Relaxed crystal structures

ThPd (Pnma), relaxed in PBE:
{"group": "Pnma", "cell": {"a": 7.319, "b": 4.564, "c": 5.897}, "sites": [["Th", "4c", 0.1788, 0.25, 0.14], ["Pd", "4c", 0.0473, 0.25, 0.6488]]}

ThPt (Pnma), relaxed in PBE:
{"group": "Pnma", "cell": {"a": 7.529, "b": 4.484, "c": 5.852}, "sites": [["Th", "4c", 0.1796, 0.25, 0.1498], ["Pt", "4c", 0.0527, 0.25, 0.6631]]}

PrPt (Pnma), relaxed in PBE:
{"group": "Pnma", "cell": {"a": 7.442, "b": 4.653, "c": 5.768}, "sites": [["Pr", "4c", 0.183, 0.25, 0.1387], ["Pt", "4c", 0.0435, 0.25, 0.6514]]}

ThTe (Pnma), relaxed in PBE:
{"group": "Pnma", "cell": {"a": 9.726, "b": 4.076, "c": 6.336}, "sites": [["Te", "4c", 0.1451, 0.25, 0.2068], ["Th", "4c", 0.1006, 0.25, 0.708]]}

ThIr (Pnma), relaxed in PBE:
{"group": "Pnma", "cell": {"a": 7.646, "b": 4.257, "c": 5.822}, "sites": [["Th", "4c", 0.1719, 0.25, 0.1654], ["Ir", "4c", 0.0648, 0.25, 0.6726]]}

LaPt (Pnma), relaxed in PBE:
{"group": "Pnma", "cell": {"a": 7.529, "b": 4.669, "c": 5.807}, "sites": [["La", "4c", 0.1843, 0.25, 0.1439], ["Pt", "4c", 0.0461, 0.25, 0.6589]]}

AcPt (Pnma), relaxed in PBE:
{"group": "Pnma", "cell": {"a": 7.892, "b": 4.684, "c": 6.075}, "sites": [["Ac", "4c", 0.183, 0.25, 0.1479], ["Pt", "4c", 0.0479, 0.25, 0.6586]]}
